Relaxed point defects in SrSiO3 (P21/c)

Each is one defect in a periodic cell, named by the atoms that it adds and removes. Nearby atoms may have rearranged, and its site needn't be the most stable one. Unless it was free, the lattice is the bulk crystal's, which may come from another functional.

Mo in place of one Si atom (MoO48Si15Sr16, charge +2), loosely relaxed in r2SCAN:
80
Lattice="7.4762 -6.0792 0.011 7.4762 6.0792 0.011 1.3358 0 12.0194" pbc="T T T"
O 9.548 -3.397 0.5
O 2.744 -0.812 0.547
O 10.135 -0.785 0.556
O 9.61 2.641 0.562
Si 5.696 3.557 1.095
Si 5.758 -2.559 1.212
O 6.475 -1.128 1.318
O 6.408 4.986 1.281
Sr 8.319 -5.498 1.448
Si 10.097 -2.138 1.408
Si 10.142 3.942 1.441
Sr 8.298 0.581 1.537
Sr 11.933 0.578 1.83
O 6.465 2.31 1.756
O 4.225 -2.531 1.921
O 11.667 -2.535 1.856
Sr 4.605 0.513 1.88
O 6.466 -3.797 1.952
O 9.297 -1.937 2.775
O 9.295 4.161 2.777
O 2.622 1.067 3.198
O 10.008 1.217 3.317
Sr 7.3 3.432 3.884
O 7.712 -5.691 4.066
Sr 7.318 -2.345 4.068
O 12.63 -0.658 4.079
O 7.611 0.525 4.17
O 5.333 -0.703 4.302
Sr 10.963 -2.532 4.495
Sr 3.496 -2.434 4.52
Si 1.837 0.874 4.553
Si 9.168 0.964 4.656
O 5.423 1.992 4.853
Si 6.102 0.537 4.955
O 12.87 1.908 4.971
Mo 13.658 0.345 5.071
O 9.096 -3.868 5.386
O 2.285 -0.386 5.493
O 9.785 -0.312 5.494
O 9.003 2.298 5.544
O 6.549 4.621 6.06
O 7.16 -2.177 6.557
O 6.483 0.403 6.567
O 14.246 0.779 6.879
Si 2.653 -0.605 7.103
Si 10.175 -0.522 7.094
O 3.432 -1.996 7.17
O 10.815 -1.992 7.152
Si 7.101 -0.848 7.447
Si 14.487 -0.747 7.488
Sr 5.187 2.453 7.532
Sr 5.306 -3.441 7.699
O 11.039 0.678 7.721
O 3.292 0.683 7.796
O 8.611 5.186 7.816
Sr 8.955 -3.564 7.899
O 8.68 -0.435 7.885
Sr 9.146 2.376 8.124
O 13.681 -1.219 8.749
O 6.292 -1.099 8.804
O 6.999 2.025 9.186
O 7.076 -4.144 9.32
Sr 11.725 -0.574 10.106
Sr 4.28 -0.52 10.12
O 4.604 2.41 10.15
O 9.841 -2.373 10.192
O 12.152 2.516 10.233
O 9.891 3.757 10.278
Sr 8.017 5.407 10.519
Sr 8.029 -0.685 10.558
Si 6.21 2.113 10.573
Si 6.243 -4 10.665
O 9.845 -5.05 10.847
O 9.894 1.091 10.751
Si 10.562 -3.613 10.901
Si 10.628 2.507 10.958
O 6.222 0.765 11.429
O 13.621 0.695 11.46
O 6.706 3.398 11.495
O 6.802 -2.777 11.617

Mo in place of one Si atom (MoO48Si15Sr16), loosely relaxed in r2SCAN:
80
Lattice="7.4762 -6.0792 0.011 7.4762 6.0792 0.011 1.3358 0 12.0194" pbc="T T T"
O 9.536 -3.416 0.513
O 9.66 2.629 0.528
O 2.708 -0.809 0.56
O 10.162 -0.808 0.567
Si 5.74 -2.506 1.14
Si 5.701 3.559 1.099
O 6.458 -1.075 1.222
O 6.398 4.999 1.222
Si 10.094 -2.159 1.418
Si 10.143 3.928 1.43
Sr 8.305 0.592 1.526
Sr 8.3 -5.532 1.555
O 6.485 2.323 1.75
O 6.485 -3.751 1.816
Sr 11.969 0.587 1.814
O 11.663 -2.582 1.852
O 4.241 -2.487 1.912
Sr 4.59 0.556 1.887
O 9.268 -1.981 2.774
O 9.284 4.071 2.758
O 2.629 0.991 3.236
O 10.047 1.105 3.243
O 12.684 -0.715 3.945
Sr 7.298 3.56 4.028
Sr 7.261 -2.467 4.072
O 5.408 -0.682 4.217
O 15.3 0.087 4.201
O 7.654 0.589 4.158
Sr 10.969 -2.506 4.493
Sr 3.506 -2.31 4.528
Si 1.786 0.803 4.582
Si 9.238 0.959 4.609
O 5.417 1.991 4.808
Si 6.141 0.561 4.908
Mo 13.493 0.508 4.958
O 12.594 2.05 5.117
O 9.064 -3.864 5.326
O 9.78 -0.316 5.508
O 9.16 2.303 5.474
O 2.478 -0.289 5.604
O 7.089 -2.217 6.549
O 6.486 0.389 6.525
O 6.972 4.038 6.452
O 14.393 0.657 6.719
Si 10.124 -0.525 7.12
O 10.787 -1.989 7.183
Si 2.746 -0.536 7.21
O 3.471 -1.96 7.295
Si 7.037 -0.883 7.425
Si 14.589 -0.804 7.467
Sr 5.245 2.515 7.503
Sr 12.735 2.476 7.634
Sr 8.923 -3.627 7.834
O 10.896 0.685 7.831
O 8.614 -0.504 7.872
O 3.426 0.739 7.893
Sr 9.031 2.521 7.965
O 8.72 5.361 7.965
O 6.233 -1.064 8.791
O 13.72 -0.998 8.792
O 6.988 2.044 9.208
O 7.055 -4.054 9.29
Sr 4.248 -0.553 10.117
Sr 11.712 -0.584 10.098
O 9.79 -2.36 10.237
O 4.583 2.498 10.16
O 12.091 2.468 10.171
O 9.832 3.72 10.298
Sr 7.996 -0.643 10.505
Sr 8.005 5.444 10.53
Si 6.199 -3.958 10.62
Si 6.171 2.136 10.575
O 9.847 -5.047 10.844
O 9.863 1.045 10.839
Si 10.538 -3.602 10.913
Si 10.591 2.472 10.942
O 6.151 0.777 11.415
O 13.618 0.751 11.441
O 6.695 3.399 11.502
O 6.689 -2.694 11.56

Mo in place of one Si atom (MoO48Si15Sr16, charge -2, atomic moments summing to 1.8 μB), loosely relaxed in r2SCAN:
80
Lattice="7.4762 -6.0792 0.011 7.4762 6.0792 0.011 1.3358 0 12.0194" pbc="T T T"
O 9.532 -3.429 0.513
O 2.711 -0.803 0.569
O 10.162 -0.811 0.564
O 9.651 2.633 0.57
Si 5.7 3.537 1.07
Si 5.721 -2.494 1.17
O 6.44 -1.064 1.236
O 6.428 4.962 1.159
Si 10.092 -2.164 1.408
Si 10.14 3.943 1.454
Sr 8.3 -5.52 1.597
Sr 8.316 0.554 1.568
O 6.489 2.302 1.718
O 6.475 -3.748 1.804
O 11.659 -2.62 1.808
Sr 4.591 0.551 1.93
O 4.229 -2.467 1.951
Sr 12.047 0.563 1.961
O 9.257 -2.006 2.759
O 9.278 4.127 2.773
O 2.681 1.036 3.296
O 10.016 1.157 3.28
O 12.706 -0.915 3.852
O 7.709 -5.6 4.028
Sr 7.259 3.667 3.989
Sr 7.248 -2.671 4.184
O 5.388 -0.741 4.243
O 7.672 0.453 4.176
Sr 11.01 -2.581 4.427
Sr 3.5 -2.395 4.566
Si 1.71 0.854 4.58
Si 9.213 0.936 4.654
O 5.481 1.945 4.732
Si 6.158 0.495 4.907
O 12.722 2.022 4.895
Mo 13.207 0.24 5.267
O 9.179 -3.846 5.424
O 9.024 2.306 5.484
O 2.237 -0.384 5.558
O 9.832 -0.259 5.577
O 6.658 4.365 6.274
O 6.433 0.41 6.537
O 7.13 -2.125 6.59
Si 11.173 -0.339 6.657
O 14.39 0.755 6.902
O 11.045 -1.912 7.138
O 3.415 -2.001 7.191
Si 2.614 -0.611 7.156
Sr 5.239 2.465 7.439
Si 7.026 -0.807 7.521
Si 14.527 -0.741 7.523
Sr 5.328 -3.483 7.634
Sr 8.993 -3.301 7.82
O 3.27 0.69 7.833
O 11.066 0.724 7.9
Sr 9.085 2.136 8.01
O 8.644 5.145 7.959
O 8.435 -0.372 8.152
O 6.016 -1.11 8.751
O 13.694 -1.069 8.847
O 6.929 2.056 9.184
O 7.098 -3.982 9.353
Sr 11.613 -0.581 10.015
Sr 4.161 -0.539 10.106
O 4.529 2.456 10.137
O 12.087 2.43 10.212
O 9.768 -2.362 10.275
O 9.844 3.726 10.35
Sr 7.915 -0.672 10.496
Sr 7.98 5.419 10.537
Si 6.126 2.127 10.555
Si 6.204 -3.961 10.66
O 9.804 -5.055 10.875
Si 10.504 -3.618 10.927
O 9.826 1.062 10.864
Si 10.592 2.469 10.982
O 6.109 0.781 11.413
O 13.651 0.762 11.504
O 6.667 3.381 11.478
O 6.634 -2.67 11.601

Mo in place of one Si atom (MoO48Si15Sr16, charge -4, atomic moments summing to 1.7 μB), loosely relaxed in r2SCAN:
80
Lattice="7.4762 -6.0792 0.011 7.4762 6.0792 0.011 1.3358 0 12.0194" pbc="T T T"
O 9.514 -3.483 0.509
O 10.146 -0.872 0.502
O 2.681 -0.833 0.563
O 9.639 2.617 0.572
Si 5.717 3.524 1.044
O 6.433 4.954 1.078
Si 5.699 -2.502 1.163
O 6.436 -1.08 1.223
Si 10.09 -2.202 1.379
Sr 8.335 0.52 1.539
Si 10.122 3.923 1.463
Sr 8.284 -5.56 1.581
O 6.5 2.271 1.656
O 6.449 -3.771 1.766
O 11.666 -2.638 1.781
Sr 4.613 0.548 1.937
Sr 12.101 0.472 1.941
O 4.219 -2.454 1.963
O 9.26 -2.041 2.731
O 9.263 4.08 2.786
O 10.08 0.983 3.197
O 2.707 0.974 3.264
O 12.837 -1.012 3.805
O 7.725 -5.503 3.985
O 7.711 0.5 4.15
O 5.44 -0.706 4.217
Sr 7.351 3.658 4.212
Sr 7.258 -2.717 4.259
Sr 11.059 -2.506 4.414
Sr 3.571 -2.345 4.603
Si 9.307 0.849 4.601
Si 1.734 0.87 4.557
O 5.506 1.961 4.709
Si 6.205 0.523 4.895
O 12.778 2.224 5.099
Mo 13.186 0.241 5.248
O 9.27 -3.821 5.38
O 9.232 2.24 5.386
O 9.811 -0.375 5.542
O 2.227 -0.367 5.553
O 6.473 0.427 6.521
O 7.214 -2.09 6.631
Si 11.226 -0.356 6.629
O 7.226 3.79 6.671
O 14.542 0.863 6.84
O 3.359 -1.953 7.249
Si 2.566 -0.548 7.184
O 11.002 -1.892 7.254
Si 14.395 -0.756 7.296
Si 7.067 -0.77 7.54
Sr 5.261 2.505 7.464
Sr 5.331 -3.514 7.556
Sr 8.943 -3.47 7.794
O 3.354 0.728 7.787
O 11.018 0.767 7.826
Sr 8.978 2.274 7.876
O 8.628 5.401 8.015
O 8.435 -0.273 8.2
O 6.023 -1.075 8.747
O 13.607 -0.982 8.732
O 6.899 1.993 9.23
O 7.053 -3.946 9.367
Sr 11.49 -0.632 9.832
Sr 4.104 -0.602 10.05
O 4.492 2.474 10.138
O 12.033 2.48 10.203
O 9.693 -2.396 10.301
O 9.763 3.707 10.38
Sr 7.873 5.444 10.4
Sr 7.872 -0.637 10.489
Si 6.075 2.108 10.573
Si 6.142 -3.937 10.655
O 9.787 -5.086 10.844
Si 10.468 -3.642 10.921
O 9.814 1.034 10.903
Si 10.545 2.458 10.985
O 6.028 0.77 11.443
O 13.597 0.79 11.499
O 6.637 3.368 11.463
O 6.576 -2.648 11.603

Mo in place of one Si atom (MoO48Si15Sr16, charge -3, atomic moments summing to 2.7 μB), loosely relaxed in r2SCAN:
80
Lattice="7.4762 -6.0792 0.011 7.4762 6.0792 0.011 1.3358 0 12.0194" pbc="T T T"
O 9.494 -3.443 0.508
O 10.155 -0.833 0.537
O 2.712 -0.806 0.564
O 9.644 2.633 0.578
Si 5.696 3.536 1.059
O 6.433 4.958 1.122
Si 5.717 -2.484 1.171
O 6.427 -1.048 1.227
Si 10.085 -2.178 1.39
Si 10.138 3.944 1.457
Sr 8.292 -5.534 1.602
Sr 8.328 0.536 1.575
O 6.495 2.301 1.702
O 6.493 -3.73 1.791
O 11.643 -2.682 1.759
Sr 4.588 0.568 1.926
O 4.226 -2.465 1.955
Sr 12.079 0.587 2.069
O 9.252 -2.003 2.741
O 9.271 4.13 2.77
O 2.675 1.014 3.279
O 9.992 1.161 3.289
O 12.69 -0.992 3.735
O 7.721 -5.625 4.036
Sr 7.239 3.674 3.983
Sr 7.22 -2.709 4.222
O 5.379 -0.731 4.231
O 7.662 0.459 4.189
Sr 11.011 -2.532 4.408
Sr 3.52 -2.432 4.57
Si 1.724 0.84 4.579
Si 9.208 0.928 4.674
O 5.467 1.947 4.736
Si 6.145 0.497 4.91
O 12.743 2.094 4.91
Mo 13.249 0.166 5.282
O 9.202 -3.853 5.409
O 9.027 2.297 5.503
O 2.264 -0.387 5.564
O 9.818 -0.277 5.585
O 6.727 4.334 6.302
O 6.405 0.407 6.541
O 7.183 -2.099 6.613
Si 11.183 -0.348 6.662
O 14.518 0.814 6.949
O 3.442 -2.003 7.207
O 11.007 -1.906 7.21
Si 2.631 -0.62 7.162
Sr 5.247 2.504 7.413
Si 7.037 -0.783 7.536
Si 14.559 -0.703 7.516
Sr 5.356 -3.527 7.557
Sr 8.972 -3.377 7.812
O 3.283 0.684 7.839
O 11.051 0.738 7.894
Sr 9.089 2.178 8.013
O 8.674 5.119 7.978
O 8.419 -0.288 8.175
O 6.029 -1.109 8.762
O 13.701 -1.023 8.836
O 6.907 2.083 9.166
O 7.088 -3.969 9.378
Sr 11.588 -0.593 9.975
Sr 4.154 -0.566 10.089
O 4.516 2.483 10.138
O 12.07 2.44 10.215
O 9.739 -2.371 10.274
O 9.823 3.719 10.366
Sr 7.907 -0.672 10.5
Si 6.112 2.138 10.54
Sr 7.958 5.436 10.542
Si 6.183 -3.954 10.674
O 9.806 -5.067 10.851
Si 10.487 -3.622 10.918
O 9.821 1.055 10.879
Si 10.582 2.464 10.992
O 6.092 0.787 11.391
O 13.638 0.78 11.533
O 6.674 3.379 11.462
O 6.61 -2.653 11.608

Mo in place of one Si atom (MoO48Si15Sr16, charge -1, atomic moments summing to 0.9 μB), loosely relaxed in r2SCAN:
80
Lattice="7.4762 -6.0792 0.011 7.4762 6.0792 0.011 1.3358 0 12.0194" pbc="T T T"
O 9.53 -3.42 0.516
O 2.718 -0.803 0.576
O 10.162 -0.804 0.568
O 9.655 2.631 0.568
Si 5.691 3.538 1.087
Si 5.728 -2.507 1.19
O 6.398 4.971 1.22
O 6.447 -1.078 1.267
Si 10.086 -2.158 1.412
Si 10.144 3.94 1.456
Sr 8.289 -5.521 1.577
Sr 8.304 0.563 1.552
O 6.481 2.304 1.735
O 11.652 -2.607 1.833
O 6.46 -3.763 1.854
Sr 4.58 0.539 1.93
Sr 12.002 0.564 1.878
O 4.229 -2.479 1.957
O 9.258 -1.99 2.766
O 9.285 4.122 2.78
O 2.637 1.043 3.291
O 10.026 1.162 3.279
O 12.69 -0.893 3.939
O 7.676 -5.69 4.045
Sr 7.282 3.612 3.973
Sr 7.272 -2.573 4.168
O 7.668 0.44 4.173
O 5.38 -0.747 4.268
Sr 10.977 -2.669 4.423
Sr 3.486 -2.386 4.571
Si 1.676 0.827 4.575
Si 9.209 0.931 4.643
O 5.478 1.941 4.731
Si 6.155 0.494 4.917
O 12.754 2.001 4.998
Mo 13.208 0.257 5.225
O 9.111 -3.87 5.414
O 2.244 -0.388 5.549
O 9.84 -0.277 5.544
O 9.022 2.293 5.486
O 6.63 4.427 6.205
O 6.452 0.426 6.543
O 7.14 -2.108 6.589
Si 11.138 -0.366 6.637
O 14.286 0.767 6.879
O 11.061 -1.941 7.066
O 3.396 -1.995 7.199
Si 2.61 -0.596 7.152
Si 7.051 -0.79 7.524
Si 14.503 -0.733 7.496
Sr 5.251 2.449 7.47
Sr 5.333 -3.418 7.672
Sr 9.001 -3.292 7.827
O 3.27 0.704 7.823
O 11.11 0.718 7.847
O 8.617 5.191 7.925
Sr 9.105 2.131 8.035
O 8.469 -0.37 8.145
O 6.04 -1.091 8.756
O 13.679 -1.097 8.811
O 6.953 2.065 9.202
O 7.111 -3.987 9.342
Sr 11.63 -0.569 10.03
Sr 4.176 -0.52 10.118
O 4.545 2.436 10.147
O 12.106 2.448 10.214
O 9.793 -2.361 10.257
O 9.859 3.738 10.341
Sr 7.934 -0.677 10.5
Sr 7.989 5.407 10.51
Si 6.145 2.127 10.571
Si 6.222 -3.963 10.654
O 9.844 1.073 10.839
O 9.802 -5.052 10.884
Si 10.513 -3.619 10.926
Si 10.606 2.481 10.976
O 6.138 0.781 11.431
O 13.652 0.742 11.471
O 6.668 3.392 11.495
O 6.67 -2.696 11.615

Mo in place of one Si atom (MoO48Si15Sr16, charge +1, atomic moments summing to 0.9 μB), loosely relaxed in r2SCAN:
80
Lattice="7.4762 -6.0792 0.011 7.4762 6.0792 0.011 1.3358 0 12.0194" pbc="T T T"
O 9.536 -3.407 0.496
O 2.732 -0.81 0.545
O 10.136 -0.793 0.559
O 9.62 2.637 0.557
Si 5.691 3.551 1.086
Si 5.747 -2.539 1.203
O 6.463 -1.107 1.294
O 6.395 4.985 1.254
Si 10.087 -2.15 1.405
Si 10.138 3.943 1.439
Sr 8.303 -5.509 1.498
Sr 8.3 0.58 1.554
O 6.468 2.311 1.748
O 11.656 -2.57 1.836
Sr 11.947 0.568 1.846
O 6.461 -3.785 1.916
O 4.222 -2.514 1.924
Sr 4.584 0.531 1.894
O 9.279 -1.96 2.768
O 9.285 4.144 2.769
O 2.602 1.036 3.226
O 10.018 1.201 3.307
Sr 7.279 3.511 3.925
O 12.623 -0.775 4.022
O 7.704 -5.729 4.1
Sr 7.304 -2.43 4.103
O 7.629 0.528 4.17
O 5.362 -0.713 4.286
Sr 10.953 -2.576 4.482
Sr 3.502 -2.413 4.526
Si 1.769 0.835 4.57
Si 9.183 0.968 4.652
O 5.428 1.978 4.825
Si 6.119 0.532 4.942
O 12.838 2.007 4.997
Mo 13.506 0.352 5.062
O 9.105 -3.878 5.389
O 2.327 -0.385 5.521
O 9.799 -0.306 5.499
O 9.03 2.299 5.542
O 6.594 4.527 6.111
O 7.187 -2.159 6.571
O 6.487 0.412 6.559
O 14.344 0.791 6.865
Si 2.679 -0.608 7.124
Si 10.171 -0.518 7.102
O 3.466 -1.999 7.201
O 10.792 -1.995 7.174
Si 7.106 -0.83 7.453
Si 14.521 -0.73 7.456
Sr 5.225 2.517 7.495
Sr 5.34 -3.482 7.66
O 11.039 0.675 7.736
O 3.329 0.678 7.818
O 8.649 5.175 7.849
Sr 8.946 -3.612 7.868
O 8.678 -0.399 7.891
Sr 9.152 2.405 8.107
O 13.71 -1.159 8.752
O 6.297 -1.075 8.81
O 6.999 2.035 9.181
O 7.083 -4.11 9.336
Sr 11.734 -0.577 10.096
Sr 4.27 -0.524 10.103
O 4.597 2.428 10.142
O 9.834 -2.363 10.203
O 12.139 2.516 10.217
O 9.877 3.753 10.292
Sr 8.011 5.423 10.507
Sr 8.029 -0.677 10.557
Si 6.2 2.118 10.561
Si 6.23 -3.981 10.665
O 9.842 -5.049 10.834
O 9.893 1.084 10.759
Si 10.553 -3.612 10.896
Si 10.623 2.503 10.957
O 6.207 0.772 11.421
O 13.611 0.716 11.465
O 6.701 3.399 11.484
O 6.766 -2.745 11.611
